Relaxed surfaces of MgFLiO (P4/nmm)

Miller indices refer to the conventional cell with roughly a = 2.9 Å, c = 8.3 Å. A slab's termination, or an adsorbate's site, needn't be the most stable one. Unless it was free, the lattice is the bulk crystal's, which may come from another functional.

A (001) slab (4 F, 4 Li, 4 Mg and 4 O atoms), relaxed in r2SCAN:
16
Lattice="2.9241 0 0 0 2.9241 0 0 0 28.7847" pbc="T T F"
F 0.731 0.731 7.147
Li 2.193 2.193 7.254
Mg 0.731 0.731 9.243
O 2.193 2.193 9.222
Mg 2.193 2.193 11.34
O 0.731 0.731 11.367
Li 0.731 0.731 13.378
F 2.193 2.193 13.429
F 0.731 0.731 15.355
Li 2.193 2.193 15.407
Mg 0.731 0.731 17.445
O 2.193 2.193 17.418
Mg 2.193 2.193 19.542
O 0.731 0.731 19.563
Li 0.731 0.731 21.53
F 2.193 2.193 21.638
